Relaxed structures from a DFT study of GaEt3 adsorbed on hydroxylated bixbyite In2O3(111), with 3.4 bridging OH per nm²

They can include metastable forms and reference structures, such as a clean host or a free molecule. Learned potentials proposed many of the starting structures, and made any amorphous part.

A slab (C6GaH27In48O78), relaxed in r2SCAN+rVV10 with the first 49 atoms held:
160
Lattice="14.3236 0 0 -7.1618 12.4046 0 0 0 32" pbc="T T F"
H 4.276 0.312 5.001
H 11.913 3.546 5
H 5.291 8.563 5
H 0.086 6.326 5.257
H -1.729 9.163 5.256
H 1.632 9.319 5.257
O 4.125 0.157 5.938
O 12.12 3.493 5.937
O 5.232 8.755 5.94
O -0.043 6.332 6.211
O 1.694 9.202 6.211
O -1.659 9.272 6.21
O 3.449 5.996 6.622
O -3.696 6.417 6.621
O 0.241 12.394 6.621
O 8.838 3.029 6.812
O 5.363 3.233 6.812
O 7.277 6.14 6.812
O 10.528 0.131 6.859
O 2.008 3.218 6.858
O 8.942 9.053 6.859
In -1.904 5.331 7.169
In 3.492 8.091 7.17
In -1.595 11.385 7.169
In 3.666 1.933 7.328
In 7.031 1.986 7.265
In 10.812 2.209 7.328
In 9.084 5.096 7.264
In 5.364 5.319 7.264
In 7 8.26 7.328
In -0.003 8.269 7.389
In 1.7 5.216 7.525
In -3.497 8.32 7.525
In 1.79 11.269 7.525
In 0.347 2.245 7.673
In -5.394 10.978 7.673
In 5.04 11.583 7.672
O 1.87 0.644 7.817
O 12.826 1.298 7.816
O 6.782 10.46 7.818
O -0.257 4.351 8.133
O 3.517 10.007 8.134
O -3.268 10.448 8.133
O 5.279 0.783 8.196
O 11.002 4.181 8.196
O 5.197 7.437 8.195
O -1.653 7.294 8.305
O 1.667 7.327 8.305
O -0.021 10.185 8.306
O 7.319 2.24 9.332
O 5.447 4.944 9.325
O 8.717 5.206 9.327
O 10.548 1.845 9.526
O 3.476 2.339 9.524
O 7.448 8.214 9.522
O 1.942 4.88 9.686
O -3.907 8.281 9.688
O 1.962 11.647 9.696
O 0.284 2.017 9.849
O -5.559 11.138 9.846
O 5.262 11.647 9.851
In 2.056 0.87 10.169
In 5.42 1.279 10.209
In 12.529 1.343 10.166
In 10.499 4.051 10.205
In 5.56 7.067 10.205
In 6.887 10.181 10.168
In 0.001 4.137 10.306
In -3.582 10.332 10.314
In 3.573 10.329 10.311
In 7.157 4.131 10.364
In 8.767 1.199 10.478
In 3.816 4.213 10.461
In 1.787 6.923 10.453
In 8.901 6.986 10.458
In -2.057 7.395 10.452
In 0.269 10.487 10.457
O -0.294 6.249 10.766
O 1.887 9.021 10.77
O -1.604 9.533 10.775
O -1.936 3.381 10.947
O 5.191 9.033 10.946
O -3.26 12.382 10.95
O 6.898 0.056 11.144
O 10.839 5.935 11.12
O 3.762 6.418 11.132
O 5.589 3.044 11.366
O 8.889 3.332 11.384
O 6.995 6.029 11.372
O 1.635 0.966 12.307
O 12.604 0.953 12.331
O 7.177 10.477 12.305
O 9.171 0.894 12.498
O 0.276 3.944 12.477
O 3.318 4.066 12.464
O 9.02 7.482 12.46
O -3.886 10.193 12.49
O 3.592 10.649 12.48
O 1.487 6.978 12.799
O -1.859 7.619 12.803
O 0.371 10.207 12.803
In -0.344 6.029 12.944
In 2.105 9.079 12.953
In -1.77 9.684 12.957
In -1.659 3.045 13.094
In 5.359 9.398 13.113
In -3.683 12.332 13.113
In 7.145 12.393 13.209
In 3.496 6.046 13.331
In 10.65 6.348 13.314
In 0.17 12.399 13.332
In 5.21 3.161 13.441
In 7.279 6.28 13.447
In 10.837 0.13 13.491
In 1.887 2.921 13.469
In 8.923 2.952 13.46
In 8.747 9.29 13.468
O -2.017 5.038 13.715
O 7.017 2.103 13.844
O 3.78 8.132 13.772
O -1.787 11.606 13.77
O 8.963 5.038 13.878
O 5.468 5.227 13.879
O 3.663 1.825 14.034
O 6.912 8.288 14.034
O 10.91 2.288 14.163
O 0.015 1.93 14.379
O -5.511 11.398 14.4
O 5.457 11.42 14.364
O 2.167 4.776 14.68
O -4.111 8.109 14.691
O 1.927 11.885 14.703
H -0.154 1.982 15.328
H 5.488 11.407 15.33
H -5.451 11.513 15.355
H 2.222 4.795 15.64
H -4.209 7.968 15.637
H 1.875 12.167 15.622
H -0.587 4.148 15.721
H 8.285 2.025 15.849
Ga 10.889 2.463 16.199
H -2.864 4.973 16.219
H 8.437 4.531 16.308
H 12.853 0.71 16.471
C 8.93 2.434 16.639
H 4.133 12.292 16.564
C -0.961 4.101 16.748
C 11.836 4.116 16.785
C 11.83 0.8 16.863
C 8.358 3.78 17.098
H -0.548 3.198 17.217
H -0.513 4.953 17.273
H 7.303 3.709 17.383
H 8.836 1.7 17.453
H 11.5 4.266 17.819
H 8.904 4.168 17.962
C 11.883 0.866 18.395
H 12.431 1.749 18.733
H 10.878 0.94 18.819
H 5.198 12.397 18.849

A slab (C6GaH27In48O78), relaxed in r2SCAN+rVV10 with the first 49 atoms held:
160
Lattice="14.3236 0 0 -7.1618 12.4046 0 0 0 32" pbc="T T F"
H 4.276 0.312 5.001
H 11.913 3.546 5
H 5.291 8.563 5
H 0.086 6.326 5.257
H -1.729 9.163 5.256
H 1.632 9.319 5.257
O 4.125 0.157 5.938
O 12.12 3.493 5.937
O 5.232 8.755 5.94
O -0.043 6.332 6.211
O 1.694 9.202 6.211
O -1.659 9.272 6.21
O 3.449 5.996 6.622
O -3.696 6.417 6.621
O 0.241 12.394 6.621
O 8.838 3.029 6.812
O 5.363 3.233 6.812
O 7.277 6.14 6.812
O 10.528 0.131 6.859
O 2.008 3.218 6.858
O 8.942 9.053 6.859
In -1.904 5.331 7.169
In 3.492 8.091 7.17
In -1.595 11.385 7.169
In 3.666 1.933 7.328
In 7.031 1.986 7.265
In 10.812 2.209 7.328
In 9.084 5.096 7.264
In 5.364 5.319 7.264
In 7 8.26 7.328
In -0.003 8.269 7.389
In 1.7 5.216 7.525
In -3.497 8.32 7.525
In 1.79 11.269 7.525
In 0.347 2.245 7.673
In -5.394 10.978 7.673
In 5.04 11.583 7.672
O 1.87 0.644 7.817
O 12.826 1.298 7.816
O 6.782 10.46 7.818
O -0.257 4.351 8.133
O 3.517 10.007 8.134
O -3.268 10.448 8.133
O 5.279 0.783 8.196
O 11.002 4.181 8.196
O 5.197 7.437 8.195
O -1.653 7.294 8.305
O 1.667 7.327 8.305
O -0.021 10.185 8.306
O 7.309 2.242 9.329
O 5.445 4.945 9.327
O 8.714 5.211 9.324
O 10.552 1.842 9.52
O 3.48 2.339 9.528
O 7.45 8.216 9.521
O 1.943 4.882 9.689
O -3.904 8.281 9.693
O 1.948 11.648 9.69
O 0.291 2.02 9.845
O 5.259 11.646 9.846
O -5.55 11.137 9.852
In 2.057 0.872 10.166
In 5.413 1.287 10.207
In 12.536 1.345 10.164
In 10.502 4.047 10.203
In 5.561 7.069 10.205
In 6.886 10.182 10.164
In 0.001 4.137 10.312
In -3.573 10.33 10.317
In 3.569 10.334 10.313
In 7.159 4.137 10.364
In 8.761 1.204 10.456
In 3.815 4.218 10.466
In 1.785 6.93 10.458
In 8.902 6.987 10.461
In -2.059 7.384 10.456
In 0.26 10.492 10.456
O -0.288 6.245 10.771
O 1.884 9.029 10.782
O -1.607 9.534 10.784
O -1.933 3.384 10.947
O 5.19 9.034 10.94
O -3.257 12.382 10.969
O 10.831 5.924 11.125
O 3.761 6.421 11.136
O 6.86 0.053 11.158
O 5.594 3.049 11.37
O 8.885 3.326 11.367
O 6.996 6.035 11.374
O 12.648 0.941 12.306
O 1.644 0.987 12.302
O 7.184 10.477 12.298
O 9.158 0.85 12.45
O 0.269 3.943 12.488
O 3.326 4.069 12.471
O 9.028 7.495 12.46
O -3.843 10.206 12.518
O 3.607 10.66 12.48
O 1.484 6.991 12.808
O -1.871 7.595 12.762
O 0.347 10.233 12.775
In -0.342 6.026 12.957
In 2.094 9.104 12.97
In -1.756 9.651 12.975
In -1.689 3.053 13.111
In 5.357 9.407 13.102
In -3.709 12.335 13.11
In 7.153 12.401 13.198
In 7.375 0.009 13.318
In 3.495 6.058 13.332
In 10.652 6.336 13.322
In 8.977 2.956 13.44
In 5.237 3.168 13.442
In 7.284 6.289 13.449
In 10.854 0.171 13.459
In 1.892 2.929 13.466
In 8.751 9.296 13.47
O -2.002 5.051 13.777
O 3.775 8.147 13.775
O 7.061 2.114 13.853
O 8.958 5.046 13.877
O 5.469 5.235 13.886
O -1.786 11.597 13.915
O 3.689 1.818 14.028
O 10.897 2.265 14.039
O 6.909 8.299 14.032
O 0.036 1.937 14.4
O -5.533 11.412 14.361
O 5.466 11.452 14.393
O 2.176 4.777 14.694
O -4.105 8.105 14.67
O 1.963 11.842 14.65
H -0.981 8.653 14.988
H 5.532 11.331 15.346
H -5.424 11.543 15.311
H -0.09 1.934 15.355
H 0.432 9.535 15.537
H 2.308 4.772 15.646
H -4.066 8.069 15.63
H 1.866 11.966 15.599
C -0.624 9.346 15.772
Ga -1.581 11.134 15.902
H 7.196 0.798 15.952
H -4.024 10.334 16.046
H 3.056 0.58 16.199
C 6.66 0.206 16.701
C -3.405 10.958 16.699
C -4.087 12.287 17.045
H 5.954 0.919 17.14
H -0.175 7.654 17.108
C -0.75 8.585 17.098
H -1.792 8.326 17.304
H 1.135 11.328 17.412
H -5.114 12.165 17.417
H -3.282 10.368 17.615
H 3.623 0.399 17.836
C 0.466 12.115 17.781
H -0.402 9.192 17.938
H 8.256 0.51 18.187
H -0.07 11.674 18.626

A slab (C6GaH27In48O78), relaxed in r2SCAN+rVV10 with the first 49 atoms held:
160
Lattice="14.3236 0 0 -7.1618 12.4046 0 0 0 32" pbc="T T F"
H 4.276 0.312 5.001
H 11.913 3.546 5
H 5.291 8.563 5
H 0.086 6.326 5.257
H -1.729 9.163 5.256
H 1.632 9.319 5.257
O 4.125 0.157 5.938
O 12.12 3.493 5.937
O 5.232 8.755 5.94
O -0.043 6.332 6.211
O 1.694 9.202 6.211
O -1.659 9.272 6.21
O 3.449 5.996 6.622
O -3.696 6.417 6.621
O 0.241 12.394 6.621
O 8.838 3.029 6.812
O 5.363 3.233 6.812
O 7.277 6.14 6.812
O 10.528 0.131 6.859
O 2.008 3.218 6.858
O 8.942 9.053 6.859
In -1.904 5.331 7.169
In 3.492 8.091 7.17
In -1.595 11.385 7.169
In 3.666 1.933 7.328
In 7.031 1.986 7.265
In 10.812 2.209 7.328
In 9.084 5.096 7.264
In 5.364 5.319 7.264
In 7 8.26 7.328
In -0.003 8.269 7.389
In 1.7 5.216 7.525
In -3.497 8.32 7.525
In 1.79 11.269 7.525
In 0.347 2.245 7.673
In -5.394 10.978 7.673
In 5.04 11.583 7.672
O 1.87 0.644 7.817
O 12.826 1.298 7.816
O 6.782 10.46 7.818
O -0.257 4.351 8.133
O 3.517 10.007 8.134
O -3.268 10.448 8.133
O 5.279 0.783 8.196
O 11.002 4.181 8.196
O 5.197 7.437 8.195
O -1.653 7.294 8.305
O 1.667 7.327 8.305
O -0.021 10.185 8.306
O 7.292 2.239 9.365
O 5.403 4.945 9.358
O 8.711 5.182 9.353
O 7.462 8.188 9.524
O 10.543 1.835 9.558
O 3.461 2.36 9.561
O 1.941 4.913 9.717
O -3.877 8.27 9.71
O 1.935 11.624 9.729
O -5.532 11.105 9.848
O 5.276 11.644 9.84
O 0.298 2.044 9.851
In 2.044 0.834 10.091
In 6.895 10.172 10.139
In 5.371 1.325 10.187
In 12.549 1.345 10.155
In 10.491 4.036 10.21
In 5.594 7.058 10.187
In -0.006 4.165 10.305
In -3.542 10.31 10.328
In 3.58 10.313 10.287
In 7.137 4.121 10.388
In 1.816 7.013 10.372
In 8.769 1.185 10.513
In 3.778 4.228 10.539
In 8.924 6.973 10.454
In -2.032 7.384 10.483
In 0.239 10.467 10.454
O -0.168 6.329 10.919
O 5.195 9.006 10.926
O -1.582 9.503 10.89
O -1.928 3.403 10.951
O 1.843 9.043 11.013
O -3.267 12.373 10.954
O 6.822 0.058 11.093
O 3.723 6.467 11.149
O 10.869 5.914 11.15
O 5.507 3.073 11.433
O 8.874 3.268 11.413
O 6.953 5.996 11.411
O 1.591 0.92 12.221
O 12.656 0.968 12.321
O 7.222 10.455 12.276
O 3.766 10.794 12.36
O 0.24 3.935 12.51
O 8.998 7.45 12.457
O -3.82 10.169 12.55
O 9.054 0.767 12.617
O 3.234 4.22 12.668
O -1.867 7.552 12.874
In -0.434 5.961 13.026
O 0.263 10.368 12.992
In -1.742 3.03 13.116
In 5.402 9.438 13.069
In -1.775 9.616 13.139
In -3.793 12.311 13.055
In 7.119 0.146 13.182
In 2.194 9.633 13.196
In 7.132 12.357 13.199
In 1.827 2.782 13.264
In 3.7 6.238 13.265
In 10.617 6.321 13.366
In 10.906 0.189 13.493
In 8.941 2.954 13.499
In 5.169 3.212 13.51
In 7.306 6.29 13.471
In 8.748 9.259 13.475
O 3.695 8.28 13.735
O -2.077 4.982 13.845
O 1.49 6.461 13.797
O 6.982 2.156 13.931
O 8.939 5.025 13.918
O -1.905 11.767 13.913
O 3.595 1.834 13.979
O 5.466 5.279 13.968
O 6.879 8.289 14.027
O 10.858 2.235 14.082
O 0.073 1.911 14.394
O -5.514 11.402 14.364
O 5.54 11.422 14.388
H 1.45 7.022 14.581
O 2.653 11.153 14.744
O -4.286 8.018 14.758
H -3.556 8.523 15.145
H 5.557 11.27 15.339
H -5.427 11.517 15.318
H 0.027 1.895 15.357
H -0.712 7.147 15.392
O -1.949 9.596 15.427
H 2.035 11.404 15.438
H 0.436 8.457 15.801
Ga -1.865 11.508 15.819
H 7.62 0.209 15.898
H 3.084 0.308 16.178
C -0.404 7.855 16.164
C -1.57 8.752 16.512
H 0.519 10.945 16.495
C -0.051 11.881 16.54
H -4.564 10.15 16.654
H -2.426 8.139 16.821
C -3.478 12.061 16.822
H -0.075 7.282 17.034
H -1.301 9.378 17.375
C -4.292 10.9 17.404
H 4.024 0.307 17.634
H -5.215 11.236 17.889
C 7.09 0.017 17.973
H 6.56 0.969 18.024
H -3.721 10.362 18.165
H 8.095 0.181 18.371
H -0.583 11.734 18.652

A slab (H12In48O78), relaxed in r2SCAN+rVV10 with the first 49 atoms held:
138
Lattice="14.3236 0 0 -7.1618 12.4046 0 0 0 28" pbc="T T F"
H 4.276 0.312 5.001
H 11.913 3.546 5
H 5.291 8.563 5
H 0.086 6.326 5.257
H -1.729 9.163 5.256
H 1.632 9.319 5.257
O 4.125 0.157 5.938
O 12.12 3.493 5.937
O 5.232 8.755 5.94
O -0.043 6.332 6.211
O 1.694 9.202 6.211
O -1.659 9.272 6.21
O 3.449 5.996 6.622
O -3.696 6.417 6.621
O 0.241 12.394 6.621
O 8.838 3.029 6.812
O 5.363 3.233 6.812
O 7.277 6.14 6.812
O 10.528 0.131 6.859
O 2.008 3.218 6.858
O 8.942 9.053 6.859
In -1.904 5.331 7.169
In 3.492 8.091 7.17
In -1.595 11.385 7.169
In 3.666 1.933 7.328
In 7.031 1.986 7.265
In 10.812 2.209 7.328
In 9.084 5.096 7.264
In 5.364 5.319 7.264
In 7 8.26 7.328
In -0.003 8.269 7.389
In 1.7 5.216 7.525
In -3.497 8.32 7.525
In 1.79 11.269 7.525
In 0.347 2.245 7.673
In -5.394 10.978 7.673
In 5.04 11.583 7.672
O 1.87 0.644 7.817
O 12.826 1.298 7.816
O 6.782 10.46 7.818
O -0.257 4.351 8.133
O 3.517 10.007 8.134
O -3.268 10.448 8.133
O 5.279 0.783 8.196
O 11.002 4.181 8.196
O 5.197 7.437 8.195
O -1.653 7.294 8.305
O 1.667 7.327 8.305
O -0.021 10.185 8.306
O 7.302 2.244 9.342
O 5.4 4.949 9.34
O 8.672 5.173 9.323
O 3.458 2.371 9.538
O 7.456 8.185 9.522
O 10.538 1.82 9.567
O 1.958 4.905 9.698
O -3.916 8.26 9.66
O 1.93 11.609 9.735
O 0.309 2.055 9.849
O -5.543 11.115 9.824
O 5.28 11.649 9.836
In 2.055 0.83 10.106
In 5.38 1.324 10.186
In 12.558 1.351 10.175
In 10.471 4.012 10.206
In 5.602 7.062 10.187
In 6.911 10.173 10.166
In -3.512 10.311 10.319
In 3.579 10.312 10.3
In 7.132 4.116 10.369
In 0.008 4.191 10.355
In 1.829 6.995 10.377
In -2.045 7.387 10.433
In 8.742 1.163 10.539
In 3.789 4.224 10.528
In 8.93 6.958 10.451
In 0.219 10.454 10.529
O -1.597 9.499 10.746
O 3.9 -0.001 10.919
O -1.922 3.409 10.934
O -0.116 6.324 10.946
O 5.207 9.008 10.929
O 1.921 9.001 10.966
O 6.836 0.112 11.095
O 10.792 5.882 11.075
O 3.744 6.445 11.147
O 5.513 3.086 11.404
O 8.851 3.256 11.399
O 6.938 5.983 11.403
O 1.617 0.897 12.224
O 12.687 0.99 12.332
O 7.208 10.461 12.297
O -3.93 10.215 12.406
O 3.785 10.8 12.375
O 0.256 3.952 12.534
O 8.953 7.428 12.469
O -1.989 7.506 12.523
O 9.032 0.774 12.641
O 3.266 4.184 12.645
O 0.347 10.374 12.753
In -1.708 3.106 13.107
In -0.426 6.198 13.139
In 5.432 9.444 13.078
In -3.691 12.255 13.065
In 7.076 0.019 13.23
In 1.839 2.763 13.234
In 2.179 9.631 13.197
In 7.164 12.356 13.215
In 3.716 6.221 13.26
In -3.682 6.398 13.353
In -2.021 9.389 13.429
In 10.902 0.217 13.467
In 8.918 2.931 13.482
In 5.18 3.184 13.483
In 7.318 6.291 13.456
In 8.869 9.24 13.533
O 3.709 8.293 13.724
O -2.039 5.059 13.832
O 1.619 6.322 13.816
O 3.62 1.808 13.945
O 6.96 2.111 13.899
O 8.945 5.016 13.907
O -1.887 11.497 13.863
O 10.879 2.275 14.028
O 5.477 5.268 13.952
O 6.919 8.297 14.059
O 0.121 1.899 14.402
H 1.495 7.074 14.416
O -5.48 11.409 14.394
O 5.527 11.453 14.415
O -0.329 8.128 14.467
O -3.718 8.353 14.462
O 2.414 11.297 14.687
H -5.365 11.533 15.342
H 0.108 1.892 15.364
H -0.596 7.949 15.377
H 5.633 11.327 15.364
H 2.597 11.088 15.607
